Relaxed structures: P4/nmm LaOBr(001) on Pnma CsPbBr3(010)

4 cells of LaOBr(001) on 1 of CsPbBr3(010), with [010] along [001]; the film is strained by +1.7% and −4.2% in the plane and +2.2% along its normal. The learned potential PET-MAD placed the film on the substrate, for up to three pairs of terminations. DFT then relaxed up to 6 Å on each side of the interface, with the rest of the substrate held and the rest of the film rigid, and the same atoms of each slab alone.

The interface (48 Br, 8 Cs, 24 La, 24 O and 8 Pb atoms), relaxed in r2SCAN+rVV10:
112
Lattice="7.9385 0 0 0 8.429 0 0 0 57.6" pbc="T T F"
Br 1.505 2.503 6.695
Br 2.477 6.724 6.695
Pb 3.928 4.142 6.918
Pb 0.044 8.354 6.918
Br 5.606 1.722 7.476
Br 6.309 5.936 7.483
Br 0.515 0.004 9.743
Br 3.457 4.221 9.748
Cs 7.768 3.653 9.794
Cs 4.153 7.87 9.793
Br 5.476 1.653 12.34
Br 6.432 5.868 12.34
Pb 0 0 12.748
Pb 3.969 4.215 12.748
Br 1.507 2.561 13.157
Br 2.463 6.776 13.157
Cs 3.791 0.582 15.688
Br 4.482 4.184 15.688
Cs 0.179 4.796 15.688
Br 7.426 8.398 15.688
Br 1.507 2.561 18.219
Br 2.463 6.776 18.219
Pb 0 0 18.627
Pb 3.969 4.215 18.627
Br 5.476 1.653 19.035
Br 6.432 5.868 19.035
Br 0.513 0.031 21.566
Cs 7.76 3.633 21.566
Br 3.457 4.245 21.566
Cs 4.148 7.847 21.566
Br 5.507 1.65 24.136
Br 6.396 5.866 24.135
Pb 3.96 4.191 24.57
Pb 0.003 8.405 24.569
Br 1.529 2.501 24.822
Br 2.432 6.716 24.822
Cs 3.949 0.449 27.159
Cs 0.012 4.663 27.159
Br 4.163 4.147 27.539
Br 7.732 8.361 27.536
Br 1.972 2.063 30.088
Br 5.948 2.056 30.13
Br 1.982 6.278 30.088
Br 5.944 6.272 30.13
La 3.963 4.163 31.653
La 7.929 4.163 31.722
La 3.962 8.377 31.722
La 7.928 8.377 31.653
O 3.958 2.054 32.898
O 7.932 2.058 32.898
O 1.984 4.163 32.922
O 5.938 4.163 32.929
O 3.959 6.272 32.898
O 7.933 6.269 32.898
O 1.969 8.378 32.922
O 5.953 8.377 32.929
La 1.976 2.056 34.13
La 5.945 2.056 34.129
La 1.976 6.27 34.13
La 5.946 6.27 34.129
Br 3.961 4.163 35.653
Br 7.93 4.163 35.653
Br 3.961 8.378 35.653
Br 7.93 8.378 35.653
Br 1.976 2.056 37.741
Br 5.946 2.056 37.741
Br 1.976 6.271 37.741
Br 5.946 6.271 37.741
La 3.961 4.164 39.257
La 7.93 4.164 39.257
La 3.961 8.378 39.257
La 7.93 8.378 39.257
O 3.961 2.056 40.47
O 7.93 2.056 40.47
O 1.976 4.165 40.487
O 5.945 4.165 40.487
O 3.961 6.27 40.47
O 7.93 6.27 40.47
O 1.976 8.379 40.487
O 5.945 8.379 40.487
La 1.976 2.057 41.7
La 5.945 2.057 41.7
La 1.976 6.271 41.7
La 5.945 6.271 41.7
Br 3.961 4.163 43.216
Br 7.93 4.163 43.216
Br 3.961 8.378 43.216
Br 7.93 8.378 43.216
Br 1.976 2.056 45.304
Br 5.946 2.056 45.304
Br 1.976 6.271 45.304
Br 5.946 6.271 45.304
La 3.961 4.165 46.814
La 7.93 4.165 46.814
La 3.961 8.38 46.814
La 7.93 8.38 46.814
O 3.964 2.058 48.033
O 7.934 2.058 48.033
O 3.964 6.273 48.033
O 7.934 6.273 48.033
O 1.98 4.166 48.052
O 5.95 4.166 48.052
O 1.98 8.381 48.052
O 5.95 8.381 48.052
La 1.976 2.057 49.264
La 5.946 2.057 49.264
La 1.976 6.272 49.264
La 5.946 6.272 49.264
Br 3.959 4.165 50.871
Br 7.929 4.165 50.871
Br 3.959 8.38 50.871
Br 7.929 8.38 50.871

The strained slab of P4/nmm LaOBr(001) alone (24 Br, 24 La and 24 O atoms), relaxed in r2SCAN+rVV10:
72
Lattice="7.9385 0 0 0 8.429 0 0 0 34.56" pbc="T T F"
Br 1.975 2.055 6.89
Br 5.944 2.055 6.89
Br 1.975 6.269 6.89
Br 5.944 6.269 6.89
La 3.959 4.162 8.495
La 7.929 4.162 8.495
La 3.959 8.377 8.495
La 7.929 8.377 8.495
O 3.96 2.055 9.701
O 7.929 2.055 9.701
O 1.975 4.162 9.728
O 5.944 4.162 9.728
O 3.96 6.27 9.701
O 7.929 6.27 9.701
O 1.975 8.377 9.728
O 5.944 8.377 9.728
La 1.975 2.055 10.935
La 5.944 2.055 10.935
La 1.975 6.27 10.935
La 5.944 6.27 10.935
Br 3.96 4.162 12.456
Br 7.929 4.162 12.456
Br 3.96 8.376 12.456
Br 7.929 8.376 12.456
Br 1.975 2.055 14.544
Br 5.945 2.055 14.544
Br 1.975 6.269 14.544
Br 5.945 6.269 14.544
La 3.96 4.162 16.061
La 7.929 4.162 16.061
La 3.96 8.377 16.061
La 7.929 8.377 16.061
O 3.96 2.054 17.274
O 7.929 2.054 17.274
O 1.975 4.163 17.29
O 5.944 4.163 17.29
O 3.96 6.269 17.274
O 7.929 6.269 17.274
O 1.975 8.378 17.29
O 5.944 8.378 17.29
La 1.975 2.055 18.503
La 5.944 2.055 18.503
La 1.975 6.27 18.503
La 5.944 6.27 18.503
Br 3.96 4.162 20.019
Br 7.929 4.162 20.019
Br 3.96 8.376 20.019
Br 7.929 8.376 20.019
Br 1.975 2.055 22.107
Br 5.945 2.055 22.107
Br 1.975 6.269 22.107
Br 5.945 6.269 22.107
La 3.96 4.164 23.618
La 7.929 4.164 23.618
La 3.96 8.378 23.618
La 7.929 8.378 23.618
O 3.963 2.057 24.836
O 7.933 2.057 24.836
O 3.963 6.271 24.836
O 7.933 6.271 24.836
O 1.98 4.165 24.855
O 5.949 4.165 24.855
O 1.98 8.379 24.855
O 5.949 8.379 24.855
La 1.975 2.056 26.067
La 5.944 2.056 26.067
La 1.975 6.27 26.067
La 5.944 6.27 26.067
Br 3.958 4.164 27.674
Br 7.928 4.164 27.674
Br 3.958 8.379 27.674
Br 7.928 8.379 27.674

The interface (48 Br, 8 Cs, 24 La, 24 O and 8 Pb atoms), relaxed in r2SCAN+rVV10:
112
Lattice="7.9385 0 0 0 8.429 0 0 0 57.6" pbc="T T F"
Br 0.334 0.029 6.58
Br 3.622 4.257 6.585
Cs 7.91 3.66 6.867
Cs 4.011 7.874 6.867
Br 5.485 1.664 9.187
Br 6.424 5.88 9.189
Pb 3.96 4.213 9.508
Pb 0.011 8.424 9.504
Br 1.503 2.573 9.977
Br 2.468 6.785 9.976
Cs 3.791 0.582 12.539
Br 4.482 4.184 12.539
Cs 0.179 4.796 12.539
Br 7.426 8.398 12.539
Br 1.507 2.561 15.07
Br 2.463 6.776 15.07
Pb 0 0 15.478
Pb 3.969 4.215 15.478
Br 5.476 1.653 15.886
Br 6.432 5.868 15.886
Br 0.513 0.031 18.417
Cs 7.76 3.633 18.417
Br 3.457 4.245 18.417
Cs 4.148 7.847 18.417
Br 5.476 1.653 20.948
Br 6.432 5.868 20.948
Pb 0 0 21.356
Pb 3.969 4.215 21.356
Br 1.507 2.561 21.765
Br 2.463 6.776 21.765
Br 4.558 4.178 24.29
Br 7.363 8.389 24.292
Cs 3.776 0.55 24.392
Cs 0.209 4.761 24.403
Br 1.704 2.485 26.797
Br 2.296 6.702 26.793
Pb 7.894 0.115 27.153
Pb 4.039 4.331 27.153
Br 5.638 1.885 27.703
Br 6.303 6.094 27.709
Br 0.08 4.052 30.284
Br 3.945 4.107 30.292
Br 0.079 8.322 30.291
Br 3.945 8.266 30.284
La 5.982 1.977 31.814
La 5.982 6.191 31.813
La 2.011 1.978 31.867
La 2.014 6.192 31.867
O 5.975 4.085 33.019
O 5.989 8.299 33.019
O 0.016 1.973 33.076
O 4.01 1.982 33.069
O 2.02 4.085 33.07
O 0.016 6.197 33.069
O 4.01 6.187 33.076
O 2.005 8.299 33.069
La 0.018 4.085 34.273
La 4.007 4.085 34.292
La 0.018 8.3 34.292
La 4.007 8.299 34.273
Br 2.013 1.978 35.797
Br 5.982 1.978 35.797
Br 2.013 6.192 35.797
Br 5.982 6.192 35.797
Br 0.028 4.085 37.884
Br 3.998 4.085 37.884
Br 0.028 8.3 37.884
Br 3.998 8.3 37.884
La 2.013 1.978 39.401
La 5.982 1.978 39.401
La 2.013 6.192 39.401
La 5.982 6.192 39.401
O 0.028 1.979 40.631
O 3.997 1.979 40.631
O 2.013 4.085 40.614
O 5.982 4.085 40.614
O 0.028 6.194 40.631
O 3.997 6.194 40.631
O 2.013 8.299 40.614
O 5.982 8.299 40.614
La 0.028 4.085 41.844
La 3.997 4.085 41.844
La 0.028 8.3 41.844
La 3.997 8.3 41.844
Br 2.013 1.978 43.36
Br 5.982 1.978 43.36
Br 2.013 6.192 43.36
Br 5.982 6.192 43.36
Br 0.028 4.085 45.447
Br 3.998 4.085 45.447
Br 0.028 8.3 45.447
Br 3.998 8.3 45.447
La 2.013 1.979 46.958
La 5.982 1.979 46.958
La 2.013 6.194 46.958
La 5.982 6.194 46.958
O 0.032 1.98 48.196
O 4.002 1.98 48.196
O 2.016 4.087 48.176
O 5.986 4.087 48.176
O 0.032 6.195 48.196
O 4.002 6.195 48.196
O 2.016 8.302 48.176
O 5.986 8.302 48.176
La 0.028 4.086 49.408
La 3.997 4.086 49.408
La 0.028 8.3 49.408
La 3.997 8.3 49.408
Br 2.011 1.98 51.014
Br 5.981 1.98 51.014
Br 2.011 6.194 51.014
Br 5.981 6.194 51.014
